Relaxed point defects in CuSCaSrF3 (P4/nmm)

Each is one defect in a periodic cell, named by the atoms that it adds and removes. Nearby atoms may have rearranged, and its site needn't be the most stable one. Unless it was free, the lattice is the bulk crystal's, which may come from another functional.

Cu in place of one F atom (Ca16Cu17F47S16Sr16, charge -2), loosely relaxed in r2SCAN:
112
Lattice="7.8385 7.8385 0 -7.8385 7.8385 0 0 0 14.1056" pbc="T T T"
Cu -0.941 0.98 0
Cu -0.989 4.904 0.008
Cu 2.95 4.93 0.005
Cu 0.999 6.886 0.003
Cu -0.969 8.818 0.007
Cu 2.925 8.819 0.009
Cu 0.999 10.75 0.003
Cu -0.99 12.733 0.008
Cu 2.951 12.707 0.005
S 0.962 0.979 1.413
S -2.945 4.898 1.425
S 0.973 4.931 1.393
S 4.893 4.899 1.424
S -2.927 8.818 1.384
S 0.965 8.818 1.419
S 4.869 8.818 1.395
S 0.973 12.704 1.393
Ca -1.021 2.965 2.713
Ca 2.921 2.956 2.737
Ca -4.918 6.84 2.736
Ca 6.818 6.831 2.713
Ca 2.913 6.866 2.728
Ca 2.914 10.769 2.728
Ca -1.038 6.881 2.76
Ca -1.038 10.754 2.76
F 6.761 8.817 3.94
F 0.934 2.989 3.972
F 4.863 6.843 4.049
F 0.946 6.893 4.03
F -4.923 8.817 3.954
F 0.946 10.742 4.03
F 4.863 10.793 4.049
F 0.935 14.646 3.971
F -1.019 4.924 4.053
F 2.923 4.93 4.053
F -2.989 6.861 4.082
F -1.038 8.817 4.085
F 2.893 8.817 4.051
F -2.988 10.775 4.082
F -1.018 12.711 4.052
F 2.923 12.705 4.052
Sr 0.897 0.979 5.378
Sr 0.959 4.943 5.516
Sr 4.857 8.818 5.516
Sr 0.96 12.692 5.516
Sr -2.954 4.903 5.577
Sr 4.885 4.895 5.577
Sr -3.055 8.818 5.633
Sr 0.922 8.818 5.554
F 0.887 3.058 6.855
F 6.761 8.819 6.886
F 0.888 14.577 6.855
F -2.934 2.934 7.047
F 4.905 6.865 7.047
F 2.917 8.819 7.037
F -0.993 4.93 7.051
F 2.923 4.943 7.059
F -2.91 6.827 7.083
F 0.988 6.882 7.055
F -1.002 8.819 7.068
F -2.911 10.809 7.083
F 0.988 10.754 7.054
F -0.993 12.707 7.051
F 2.922 12.696 7.058
Cu -6.311 8.819 8.012
Sr -0.87 2.868 8.536
Sr -0.869 14.77 8.536
Sr -0.969 6.847 8.561
Sr 2.978 6.87 8.553
Sr -0.969 10.79 8.561
Sr 2.978 10.769 8.552
Sr 3.014 3.048 8.655
Sr -4.824 6.751 8.654
F -2.904 2.923 10.03
F -0.946 4.902 10.046
F 1.005 6.893 10.031
F 4.935 6.878 10.03
F -0.932 8.819 10.049
F 2.957 8.82 10.041
F 1.005 10.746 10.03
F -0.946 12.737 10.046
F 2.992 5.008 10.127
F -2.858 6.811 10.111
F 6.734 8.819 10.144
F -2.859 10.828 10.11
F 2.993 12.63 10.126
F 1.027 3.157 10.16
F -4.649 8.818 10.233
F 1.028 14.478 10.16
Ca -6.801 8.818 11.004
Ca -2.879 4.856 11.358
Ca 1 4.985 11.413
Ca -2.818 8.819 11.427
Ca 1.017 8.819 11.358
Ca 4.883 8.819 11.386
Ca 1 12.652 11.414
Ca -2.879 12.783 11.358
S -0.981 2.961 12.738
S -0.936 6.867 12.713
S 2.954 6.892 12.715
S 2.954 10.746 12.715
S -0.936 10.77 12.713
S -0.981 14.676 12.738
S -4.855 6.818 12.751
S -4.855 10.819 12.751
Cu -2.918 2.937 14.102
Cu 1.008 2.916 14.094
Cu -2.91 6.844 14.099
Cu -6.829 6.88 14.094
Cu 4.92 6.862 14.102
Cu -4.953 8.818 14.087
Cu -2.911 10.792 14.099

Cu in place of one F atom (Ca16Cu17F47S16Sr16, charge +1, atomic moments summing to 0.4 μB), relaxed in r2SCAN:
112
Lattice="7.8385 7.8385 0 -7.8385 7.8385 0 0 0 14.1056" pbc="T T T"
Cu 0.965 2.898 0.001
Cu -0.984 4.901 0.005
Cu 2.939 4.968 0.013
Cu -6.873 6.899 0
Cu -2.936 6.908 0
Cu 2.942 8.819 0.002
Cu -2.937 10.728 0.001
Cu -0.984 12.734 0.005
Cu 2.939 12.67 0.012
S 0.854 0.979 1.415
S -2.931 4.862 1.403
S 0.969 4.935 1.402
S 4.908 4.934 1.403
S -2.791 8.817 1.411
S 0.991 8.817 1.425
S 4.896 8.817 1.424
S 0.969 12.699 1.402
Cu -4.883 8.813 2.06
Ca -0.969 2.945 2.786
Ca 2.938 3.46 2.805
Ca -4.901 6.331 2.807
Ca -0.99 6.848 2.788
Ca 2.94 6.97 2.771
Ca 2.94 10.66 2.772
Ca -0.99 10.783 2.788
Ca -0.969 14.686 2.787
F -0.94 0.977 4.087
F -2.892 2.904 4.081
F 1.054 3.001 4.098
F -0.98 4.895 4.101
F -6.785 6.791 4.099
F -3.014 6.79 4.099
F 0.933 6.889 4.081
F 4.947 6.889 4.081
F -1.018 8.816 4.09
F 2.94 8.815 4.133
F 0.934 10.742 4.082
F -3.014 10.84 4.098
F -0.98 12.734 4.101
F 2.939 5.149 4.214
F 2.94 12.481 4.216
Sr -6.844 8.816 5.526
Sr -2.954 8.815 5.525
Sr -2.916 4.853 5.624
Sr 0.957 4.941 5.623
Sr 4.922 4.941 5.623
Sr 0.955 8.815 5.594
Sr 4.925 8.816 5.593
Sr 0.957 12.691 5.624
F -4.899 8.817 7.01
F -0.934 0.979 7.056
F 0.988 2.933 7.052
F -0.98 4.899 7.109
F 2.939 4.91 7.093
F -6.85 6.86 7.053
F -2.948 6.86 7.052
F 0.966 6.88 7.104
F 4.913 6.88 7.103
F -1.026 8.817 7.056
F 2.94 8.817 7.07
F -2.948 10.772 7.051
F 0.966 10.752 7.104
F 4.913 10.752 7.103
F -0.98 12.737 7.109
F 2.939 12.724 7.093
Sr -0.965 2.93 8.578
Sr -4.898 6.859 8.56
Sr -0.996 6.868 8.578
Sr 2.94 6.865 8.584
Sr -4.899 10.776 8.56
Sr -0.996 10.768 8.578
Sr 2.94 10.771 8.584
Sr -0.965 14.706 8.578
F -2.934 2.938 10.063
F 0.987 2.94 10.063
F -4.9 4.902 10.065
F -0.98 4.899 10.063
F 2.939 4.896 10.065
F -6.851 6.859 10.063
F -2.948 6.86 10.065
F 0.974 6.862 10.062
F 4.905 6.862 10.063
F -4.9 8.818 10.058
F -0.975 8.818 10.066
F 2.939 8.818 10.066
F 6.851 8.818 10.064
F -2.948 10.778 10.064
F 0.974 10.776 10.062
F -0.98 12.737 10.063
Ca 0.953 0.98 11.334
Ca -2.918 8.819 11.34
Ca -2.936 4.889 11.359
Ca 0.975 4.911 11.36
Ca 4.903 4.911 11.36
Ca 0.992 8.819 11.359
Ca 4.886 8.819 11.359
Ca 0.975 12.726 11.36
S -0.981 2.954 12.719
S 2.938 2.999 12.739
S -4.901 6.8 12.739
S -0.98 6.843 12.719
S 2.939 6.871 12.705
S -0.981 10.792 12.719
S 2.939 10.766 12.704
S -0.981 14.682 12.719
Cu -4.934 8.819 13.734
Cu -0.867 8.818 14.009
Cu 6.755 8.818 14.012
Cu 0.996 6.885 14.1
Cu 4.882 6.884 14.1
Cu 0.996 10.75 14.1
Cu 4.882 10.752 14.1

Cu in place of one F atom (Ca16Cu17F47S16Sr16, charge -1, atomic moments summing to 0.3 μB), relaxed in r2SCAN:
112
Lattice="7.8385 7.8385 0 -7.8385 7.8385 0 0 0 14.1056" pbc="T T T"
Cu -0.952 0.98 0.004
Cu -0.98 4.898 0.005
Cu 2.944 4.919 0.002
Cu 1.002 6.881 0.001
Cu -0.957 8.818 0.013
Cu 2.931 8.819 0.006
Cu 1.002 10.755 0.001
Cu -0.981 12.738 0.005
Cu 2.946 12.718 0.002
S 0.969 0.979 1.413
S -2.942 4.898 1.41
S 0.976 4.924 1.39
S 4.896 4.9 1.41
S -2.925 8.818 1.387
S 0.97 8.818 1.414
S 4.875 8.818 1.395
S 0.976 12.712 1.389
Ca -1.02 2.966 2.709
Ca 2.921 2.954 2.724
Ca -4.918 6.841 2.724
Ca 6.819 6.83 2.709
Ca -1.03 6.878 2.75
Ca 2.918 6.865 2.728
Ca -1.03 10.757 2.75
Ca 2.918 10.77 2.728
F 0.941 2.984 3.977
F 0.947 6.895 4.027
F -4.924 8.817 3.998
F 6.772 8.817 3.953
F 0.948 10.74 4.026
F 0.941 14.651 3.976
F -1.017 4.925 4.05
F 2.925 4.917 4.053
F 4.869 6.843 4.05
F -2.987 6.863 4.08
F -1.039 8.817 4.091
F 2.902 8.817 4.05
F -2.987 10.772 4.08
F 4.868 10.792 4.05
F -1.017 12.71 4.05
F 2.925 12.717 4.053
Sr 0.89 0.98 5.367
Sr 0.959 4.953 5.51
Sr 4.859 8.818 5.518
Sr 0.96 12.684 5.51
Sr -2.955 4.899 5.568
Sr 4.884 4.898 5.568
Sr -3.026 8.818 5.596
Sr 0.939 8.818 5.551
F 0.912 3.051 6.856
F 6.781 8.818 6.908
F 0.919 14.588 6.856
F -2.928 2.936 7.05
F 4.912 6.862 7.05
F 2.926 8.819 7.039
F -1 4.935 7.051
F 2.928 4.935 7.063
F -2.95 6.86 7.078
F 0.987 6.881 7.055
F -1.01 8.819 7.056
F -2.952 10.776 7.078
F 0.986 10.755 7.054
F -0.999 12.703 7.05
F 2.928 12.703 7.062
Cu -6.371 8.819 8.025
Sr -0.891 2.896 8.536
Sr -0.889 14.742 8.535
Sr -0.967 6.853 8.562
Sr 2.973 6.876 8.556
Sr -0.968 10.785 8.562
Sr 2.973 10.762 8.556
Sr 3.012 3.059 8.668
Sr -4.826 6.741 8.667
F -2.9 2.926 10.029
F -0.948 4.901 10.046
F 1.001 6.889 10.037
F 4.94 6.874 10.029
F 1 10.75 10.036
F -0.948 12.738 10.046
F 2.987 4.998 10.125
F -2.865 6.811 10.105
F -0.942 8.819 10.051
F 2.962 8.82 10.052
F 6.772 8.819 10.122
F -2.865 10.828 10.105
F 2.988 12.64 10.125
F 1.024 14.51 10.15
F 1.023 3.125 10.15
F -4.66 8.818 10.212
Ca -6.79 8.818 11.089
Ca -2.879 4.855 11.369
Ca 0.996 4.977 11.413
Ca -2.824 8.819 11.434
Ca 1.016 8.819 11.363
Ca 4.9 8.819 11.379
Ca 0.996 12.66 11.413
Ca -2.88 12.784 11.368
S -0.979 2.952 12.735
S -4.866 6.833 12.747
S -0.943 6.865 12.721
S 2.953 6.885 12.717
S -4.866 10.804 12.747
S -0.943 10.772 12.721
S 2.954 10.753 12.717
S -0.979 14.685 12.736
Cu -2.927 2.934 14.099
Cu 1.001 2.906 14.087
Cu -2.915 6.846 14.097
Cu -6.837 6.89 14.087
Cu 4.911 6.865 14.099
Cu -4.935 8.818 14.103
Cu -2.916 10.79 14.097

Cu in place of one S atom (Ca16Cu17F48S15Sr16, charge +1), loosely relaxed in r2SCAN:
112
Lattice="7.8385 7.8385 0 -7.8385 7.8385 0 0 0 14.1056" pbc="T T T"
Cu 0.979 3.037 0
Cu -0.989 8.818 0.011
Cu 2.949 8.818 0.01
Cu 0.979 14.596 -0.001
Cu -6.855 8.817 1.173
S -2.939 4.898 1.4
S 0.979 4.906 1.395
S 4.899 4.898 1.401
S -2.958 8.818 1.411
S 0.981 8.817 1.388
S 4.92 8.82 1.409
S 0.98 12.728 1.395
Ca -1.031 2.989 2.757
Ca -4.847 6.806 2.758
Ca 6.807 6.806 2.758
Ca -0.978 6.865 2.763
Ca 2.938 6.865 2.765
Ca -4.847 10.827 2.76
Ca -0.978 10.769 2.764
Ca 2.938 10.769 2.765
F -0.963 0.978 4.004
F 0.98 2.925 4.003
F -6.858 6.871 4.003
F -4.915 8.816 4.002
F -0.985 4.906 4.077
F 2.945 4.907 4.075
F -2.931 6.853 4.079
F 0.979 6.857 4.059
F 4.893 6.853 4.079
F -0.983 8.816 4.063
F 2.943 8.817 4.061
F -2.931 10.781 4.08
F 0.979 10.778 4.058
F 4.893 10.782 4.079
F -0.985 12.727 4.076
F 2.945 12.727 4.075
Sr 0.983 4.887 5.547
Sr -6.855 8.817 5.527
Sr 0.982 12.747 5.548
Sr -2.943 4.899 5.576
Sr 4.898 4.898 5.577
Sr -2.954 8.819 5.551
Sr 0.983 8.818 5.555
Sr 4.908 8.817 5.55
F -0.97 0.98 7.039
F 0.979 2.93 7.039
F -6.859 6.867 7.039
F 0.979 6.852 7.045
F -4.908 8.818 7.041
F -0.985 8.818 7.045
F 2.945 8.819 7.047
F 0.98 10.783 7.046
F -2.932 2.934 7.059
F -4.904 4.906 7.059
F -0.974 4.893 7.057
F 2.934 4.894 7.059
F -2.944 6.863 7.059
F 4.906 6.864 7.06
F -2.944 10.772 7.06
F -0.973 12.744 7.058
Sr -0.981 6.857 8.547
Sr 2.941 6.856 8.545
Sr -0.981 10.782 8.546
Sr 2.941 10.782 8.545
Sr -0.972 2.933 8.554
Sr 2.933 2.933 8.552
Sr -4.907 6.867 8.552
Sr -0.972 14.704 8.554
F -2.934 2.943 10.049
F -2.945 6.858 10.049
F 0.98 6.861 10.032
F 4.904 6.859 10.05
F -0.977 8.819 10.031
F 2.937 8.819 10.031
F -2.945 10.781 10.05
F 0.98 10.778 10.032
F -0.981 0.981 10.057
F 0.98 2.942 10.055
F -4.897 4.906 10.051
F -0.981 4.895 10.05
F 2.94 4.895 10.051
F -6.858 6.86 10.056
F -4.898 8.819 10.057
F -0.981 12.744 10.052
Ca -2.939 4.9 11.345
Ca 0.979 4.918 11.336
Ca 4.899 4.9 11.345
Ca -2.919 8.819 11.329
Ca 0.98 8.819 11.341
Ca 4.88 8.82 11.33
Ca 0.98 12.721 11.335
Ca 0.98 0.981 11.367
S -0.979 6.87 12.694
S 2.938 6.869 12.694
S -0.978 10.767 12.694
S 2.938 10.768 12.693
S -0.96 2.935 12.762
S 2.92 2.934 12.764
S -4.917 6.865 12.764
S -0.962 14.706 12.764
Cu -0.991 4.958 14.103
Cu 2.951 4.957 14.104
Cu -2.891 6.852 14.093
Cu 0.979 6.876 14.103
Cu 4.851 6.854 14.092
Cu -4.797 8.82 14.05
Cu 6.765 8.824 14.05
Cu -2.89 10.783 14.092
Cu 0.98 10.758 14.103
Cu 4.85 10.783 14.09
Cu -0.992 12.679 14.103
Cu 2.952 12.679 14.104

Cu in place of one S atom (Ca16Cu17F48S15Sr16, charge -1), loosely relaxed in r2SCAN:
112
Lattice="7.8385 7.8385 0 -7.8385 7.8385 0 0 0 14.1056" pbc="T T T"
Cu 2.936 4.914 0.005
Cu -0.974 12.722 0.004
Cu 0.65 3.055 0.15
Cu -6.532 6.743 0.147
Cu -1.108 1.319 0.222
Cu -4.778 8.485 0.222
Cu 0.978 0.978 1.186
S -2.94 4.9 1.418
S 0.968 5.016 1.397
S -2.788 8.81 1.395
S 0.981 8.819 1.428
S 4.746 8.825 1.394
S 0.993 12.62 1.398
S -2.938 12.737 1.391
Ca 6.868 6.893 2.649
Ca -4.909 10.743 2.649
Ca -1.015 2.974 2.742
Ca -4.864 6.822 2.742
Ca -0.957 6.882 2.749
Ca 2.938 6.859 2.73
Ca -0.977 10.776 2.731
Ca 2.918 10.754 2.747
F -0.974 0.98 4.039
F 0.988 2.925 4.026
F 2.942 4.884 4.041
F -6.867 6.872 4.025
F 4.91 6.862 4.043
F -4.904 8.816 4.038
F -2.949 10.774 4.043
F -0.981 12.751 4.04
F -0.975 4.918 4.088
F -2.918 6.861 4.085
F 0.992 6.863 4.086
F -0.973 8.826 4.093
F 2.933 8.808 4.093
F 0.97 10.772 4.086
F 4.878 10.774 4.085
F 2.936 12.716 4.088
Sr 0.979 0.979 5.522
Sr 0.996 4.883 5.528
Sr -2.948 8.829 5.536
Sr 4.911 8.806 5.536
Sr -2.937 12.737 5.517
Sr 0.963 12.753 5.528
Sr -2.938 4.899 5.553
Sr 0.979 8.818 5.557
F -0.97 0.976 7.045
F -2.93 2.93 7.043
F 0.986 2.929 7.042
F -4.911 4.91 7.041
F -0.967 4.887 7.041
F 1.001 6.846 7.041
F -6.863 6.868 7.042
F -2.948 6.867 7.043
F -4.908 8.823 7.044
F -0.987 8.835 7.047
F 2.948 8.802 7.046
F 0.961 10.789 7.041
F 2.948 4.886 7.05
F 4.912 6.852 7.051
F -2.952 10.784 7.05
F -0.987 12.751 7.051
Sr -0.965 6.867 8.519
Sr 2.927 10.77 8.519
Sr -0.963 2.924 8.559
Sr 2.928 2.927 8.568
Sr 2.959 6.84 8.556
Sr -4.914 6.874 8.559
Sr -0.999 10.796 8.555
Sr -0.966 14.709 8.568
F -0.958 4.913 9.976
F -2.921 6.874 9.969
F 0.993 6.854 10.01
F -0.985 8.826 10.012
F 2.947 8.81 10.012
F 0.969 10.784 10.01
F 4.883 10.763 9.969
F 2.92 12.723 9.975
F -0.969 0.975 10.07
F 0.984 2.929 10.068
F 2.946 4.882 10.059
F -6.862 6.871 10.068
F 4.92 6.856 10.061
F -4.909 8.823 10.07
F -2.958 10.783 10.061
F -0.985 12.755 10.059
Ca -2.938 4.899 11.28
Ca 0.981 8.819 11.326
Ca 0.965 4.891 11.371
Ca 4.9 4.899 11.392
Ca -2.946 8.794 11.366
Ca 4.907 8.844 11.367
Ca 0.997 12.747 11.371
Ca 0.98 0.98 11.517
S -1.138 3.075 12.598
S -4.741 6.723 12.597
S -0.924 6.896 12.647
S 2.883 10.741 12.647
S 2.967 6.84 12.684
S -1.005 10.796 12.684
S 2.828 2.858 12.891
S -0.867 14.776 12.89
Cu -1.019 4.996 14.095
Cu -2.844 6.822 14.077
Cu 1.001 6.909 14.091
Cu 4.93 6.891 14.076
Cu -0.918 8.824 14.066
Cu 2.877 8.814 14.065
Cu -2.97 10.745 14.077
Cu 0.959 10.729 14.091
Cu 4.797 10.822 14.077
Cu 2.974 12.647 14.095

Cu in place of one S atom (Ca16Cu17F48S15Sr16, charge -3), loosely relaxed in r2SCAN:
112
Lattice="7.8385 7.8385 0 -7.8385 7.8385 0 0 0 14.1056" pbc="T T T"
Cu -1.027 5.007 0.003
Cu 0.512 3.032 0.251
Cu -4.865 8.239 0.316
Cu 6.759 8.482 0.506
Cu 0.802 14.575 0.605
Cu 1.024 1.064 1.292
S -2.75 8.821 1.34
S -2.957 4.884 1.398
S 4.885 4.887 1.395
S 0.979 5.133 1.358
S 4.671 8.841 1.381
S 0.995 12.469 1.41
S 0.981 8.817 1.454
Ca -4.961 10.704 2.564
Ca -1.023 2.85 2.711
Ca -0.972 6.865 2.693
Ca 2.905 6.861 2.69
Ca -0.985 10.726 2.702
Ca 2.914 10.73 2.714
Ca -4.947 6.809 2.777
Ca -1.021 14.643 2.833
F 2.914 4.873 4.036
F -2.961 10.748 4.039
F 0.95 2.896 4.06
F -0.986 4.876 4.05
F -2.935 6.846 4.074
F 0.96 6.849 4.093
F 4.84 6.844 4.103
F -4.929 8.781 4.084
F -0.986 8.794 4.098
F 2.924 8.788 4.108
F 6.839 8.774 4.138
F 0.966 10.747 4.108
F 4.867 10.75 4.096
F -0.991 12.669 4.109
F 2.929 12.686 4.109
F 0.951 14.66 4.15
Sr -2.929 4.886 5.522
Sr 0.979 4.862 5.488
Sr 4.861 4.86 5.507
Sr -6.861 8.813 5.546
Sr -2.966 8.82 5.508
Sr 0.976 8.804 5.533
Sr 4.889 8.809 5.552
Sr 0.977 12.709 5.561
F -2.911 2.94 7.048
F 0.991 2.933 7.049
F -4.885 4.918 7.047
F -0.962 4.899 7.022
F 2.927 4.894 7.025
F 0.999 6.844 7.012
F 4.913 6.842 7.033
F -2.934 6.864 7.021
F -0.985 8.841 7.017
F 2.94 8.834 7.043
F -2.948 10.771 7.032
F -0.994 12.752 7.038
F -0.977 0.986 7.069
F -6.85 6.855 7.063
F -4.903 8.833 7.056
F 0.998 10.765 7.051
Sr -0.952 6.891 8.511
Sr 2.954 6.878 8.526
Sr -0.963 10.799 8.533
Sr 2.965 10.8 8.547
Sr -0.942 2.947 8.583
Sr 2.943 2.953 8.58
Sr -4.892 6.898 8.582
Sr 6.887 6.888 8.592
F -0.938 4.957 9.94
F -2.888 6.917 9.947
F -2.921 2.959 9.991
F -4.865 4.915 9.986
F 2.954 4.952 9.959
F 1.002 6.909 9.985
F 4.901 6.903 9.979
F 2.971 8.844 9.988
F -0.942 8.852 9.987
F -2.898 10.801 9.962
F 1.003 10.826 9.993
F -0.953 12.748 9.989
F -0.938 1.009 10.074
F 1.007 2.974 10.068
F -6.832 6.883 10.055
F -4.892 8.858 10.068
Ca -2.894 4.953 11.333
Ca 1.018 8.869 11.334
Ca 1.014 4.939 11.386
Ca 4.918 4.933 11.359
Ca 4.943 8.837 11.404
Ca -2.921 8.868 11.387
Ca 0.999 12.801 11.401
Ca 1.029 1.063 11.642
S 3.094 3.122 12.584
S -1.03 3.155 12.579
S -4.713 6.826 12.557
S 6.803 6.838 12.624
S -0.927 6.938 12.62
S 2.962 6.925 12.632
S -0.926 10.822 12.644
S 2.964 10.814 12.654
Cu -2.869 2.918 14.047
Cu 1.014 6.959 14.008
Cu 2.854 8.843 14.02
Cu -0.868 8.878 14.038
Cu 1.012 10.7 14.003
Cu 2.868 4.859 14.103
Cu -4.956 5.056 14.099
Cu -2.818 6.806 14.082
Cu 4.889 6.791 14.068
Cu -2.957 10.714 14.057
Cu -1.02 12.775 14.104

Cu in place of one S atom (Ca16Cu17F48S15Sr16, charge -2, atomic moments summing to 0.5 μB), loosely relaxed in r2SCAN:
112
Lattice="7.8385 7.8385 0 -7.8385 7.8385 0 0 0 14.1056" pbc="T T T"
Cu 2.911 4.852 0
Cu -1.002 12.713 0.001
Cu 0.4 2.963 0.312
Cu -4.846 8.265 0.325
Cu 6.723 8.768 0.329
Cu 0.968 14.536 0.31
S 0.987 5.036 1.348
Cu -6.845 8.811 1.274
S -2.948 4.889 1.42
S -2.781 8.827 1.353
S 0.965 8.796 1.42
S 4.693 8.831 1.411
S 0.995 12.531 1.424
S -2.927 12.747 1.399
Ca -4.954 10.707 2.587
Ca -0.967 6.87 2.713
Ca 2.913 6.851 2.711
Ca -0.984 10.745 2.715
Ca 2.903 10.734 2.733
Ca -0.996 14.673 2.734
Ca -1.051 2.907 2.761
Ca -4.926 6.79 2.764
F 0.958 2.906 4.038
F 2.921 4.871 4.025
F -2.964 10.755 4.025
F -0.984 4.9 4.068
F 4.867 6.849 4.077
F -2.933 6.854 4.067
F 0.97 6.854 4.081
F -4.925 8.791 4.05
F -0.983 8.805 4.088
F 2.921 8.795 4.104
F 6.839 8.79 4.098
F 0.961 10.756 4.101
F 4.856 10.766 4.107
F -0.99 12.7 4.082
F 2.929 12.693 4.108
F 0.954 14.675 4.099
Sr 0.976 0.976 5.539
Sr 0.989 4.876 5.51
Sr 4.878 4.877 5.511
Sr -2.961 8.825 5.517
Sr 0.973 8.809 5.547
Sr -2.933 4.906 5.55
Sr 4.893 8.804 5.555
Sr 0.965 12.729 5.555
F -2.916 2.943 7.048
F 0.989 2.935 7.043
F -4.897 4.925 7.049
F -0.962 4.901 7.035
F 2.938 4.898 7.033
F 4.918 6.849 7.049
F -2.941 6.876 7.037
F 1.003 6.85 7.028
F -4.904 8.831 7.048
F -0.988 8.845 7.031
F 2.941 8.829 7.047
F -2.944 10.778 7.034
F 0.986 10.779 7.047
F -0.974 0.986 7.063
F -6.856 6.865 7.061
F -0.991 12.759 7.05
Sr -0.954 6.891 8.517
Sr 2.965 6.873 8.54
Sr -0.972 10.809 8.541
Sr 2.954 10.798 8.534
Sr -0.948 2.943 8.574
Sr 2.942 2.947 8.567
Sr -4.903 6.894 8.574
Sr 6.883 6.887 8.589
F -2.931 2.959 9.982
F -4.883 4.914 9.986
F -0.941 4.948 9.952
F 2.962 4.936 9.978
F -2.902 6.911 9.956
F 1.008 6.894 9.998
F 4.922 6.896 10.035
F 2.969 8.846 10
F -0.95 8.853 10
F -2.911 10.802 9.979
F 1 10.818 9.999
F -0.957 12.765 10.037
F -0.945 1.004 10.078
F 1.004 2.955 10.054
F -6.842 6.893 10.074
F -4.9 8.848 10.061
Ca -2.904 4.947 11.304
Ca 1.011 8.856 11.33
Ca 1.016 4.916 11.367
Ca 4.899 4.908 11.368
Ca -2.932 8.861 11.366
Ca 4.932 8.864 11.384
Ca 1.015 12.777 11.385
Ca 1.022 1.037 11.581
S -1.048 3.136 12.567
S 3.054 3.054 12.625
S -4.722 6.802 12.584
S -0.928 6.919 12.621
S 2.979 6.897 12.654
S -0.943 10.82 12.653
S 2.945 10.793 12.677
S -0.928 14.745 12.788
Cu 1.007 6.901 14.027
Cu -0.919 8.839 14.03
Cu 2.869 8.822 14.039
Cu 0.981 10.707 14.046
Cu -2.878 2.928 14.076
Cu -4.888 4.947 14.091
Cu -1.027 5.017 14.1
Cu -2.818 6.806 14.088
Cu 4.884 6.827 14.095
Cu -2.969 10.726 14.084

Cu in place of one Sr atom (Ca16Cu17F48S16Sr15, charge -1), relaxed in r2SCAN:
112
Lattice="7.8385 7.8385 0 -7.8385 7.8385 0 0 0 14.1056" pbc="T T T"
Cu 0.98 2.954 0.001
Cu -4.893 4.9 0.004
Cu -0.982 4.895 0.003
Cu 2.945 4.896 0.003
Cu -4.88 8.817 0.011
Cu -0.973 8.818 0.004
Cu 2.936 8.819 0.003
Cu 6.842 8.818 0.011
Cu -0.983 12.74 0.003
Cu 0.98 14.678 0
S -2.938 4.897 1.391
S 0.981 4.907 1.393
S -6.857 8.817 1.361
S -2.928 8.818 1.392
S 0.982 8.817 1.403
S 4.89 8.818 1.392
S -2.938 12.736 1.391
S 0.981 12.728 1.393
Ca -0.937 2.897 2.803
Ca -4.938 6.895 2.8
Ca -0.983 6.852 2.763
Ca 2.948 6.853 2.763
Ca -4.936 10.737 2.798
Ca -0.982 10.781 2.764
Ca 2.947 10.78 2.764
Ca -0.937 14.737 2.805
F -0.946 0.979 4.06
F -2.937 2.938 4.066
F 0.985 2.905 4.061
F -4.898 4.899 4.067
F -0.977 4.894 4.067
F 2.94 4.897 4.066
F 0.981 6.845 4.073
F -6.855 6.89 4.062
F -2.938 6.858 4.065
F 4.904 6.857 4.066
F -4.928 8.816 4.057
F -0.99 8.817 4.075
F 2.955 8.815 4.075
F -2.94 10.776 4.064
F 0.983 10.789 4.073
F -0.978 12.736 4.067
Sr -2.938 4.899 5.546
Sr -2.939 12.734 5.547
Sr 0.981 4.821 5.554
Cu -6.826 8.828 5.585
Sr -3.014 8.817 5.552
Sr 0.982 8.818 5.552
Sr 4.98 8.816 5.555
Sr 0.981 12.813 5.555
F -2.938 2.946 7.048
F -4.889 4.899 7.049
F -0.985 4.899 7.049
F 2.946 4.896 7.049
F 0.981 6.843 7.043
F 4.899 6.848 7.049
F -2.94 6.854 7.049
F -0.993 8.818 7.043
F 2.956 8.818 7.045
F -2.942 10.779 7.049
F 0.981 10.791 7.044
F -0.988 12.735 7.049
F -0.967 0.978 7.07
F 0.979 2.919 7.06
F -6.86 6.866 7.069
F -4.927 8.816 7.051
Sr -0.956 2.915 8.519
Sr -4.924 6.882 8.52
Sr -0.98 6.857 8.536
Sr 2.942 6.856 8.536
Sr 6.882 6.881 8.522
Sr -4.923 10.752 8.518
Sr -0.982 10.779 8.536
Sr 2.942 10.78 8.536
F -2.936 2.938 10.027
F -4.901 4.902 10.027
F -0.976 4.897 10.028
F 2.935 4.895 10.026
F -2.941 6.863 10.025
F 0.98 6.861 10.03
F 4.9 6.862 10.028
F -0.978 8.818 10.032
F 2.938 8.818 10.032
F -2.943 10.775 10.025
F 0.98 10.777 10.031
F -0.978 12.739 10.029
F -0.977 0.98 10.056
F 0.98 2.938 10.052
F -6.859 6.863 10.054
F -4.902 8.819 10.051
Ca -2.939 4.9 11.338
Ca 0.98 4.896 11.349
Ca 4.898 4.899 11.337
Ca -2.944 8.818 11.348
Ca 4.902 8.818 11.35
Ca 0.98 12.743 11.347
Ca 0.98 0.979 11.364
Ca 0.98 8.818 11.351
S -0.979 2.939 12.701
S -4.897 6.858 12.702
S -0.975 6.862 12.697
S 2.936 6.861 12.698
S 6.858 6.858 12.702
S -4.897 10.778 12.702
S -0.975 10.774 12.698
S 2.936 10.775 12.697
Cu -2.937 2.944 14.099
Cu -2.939 6.852 14.1
Cu 0.981 6.86 14.101
Cu 4.9 6.853 14.1
Cu -2.939 10.782 14.1
Cu 0.982 10.775 14.101
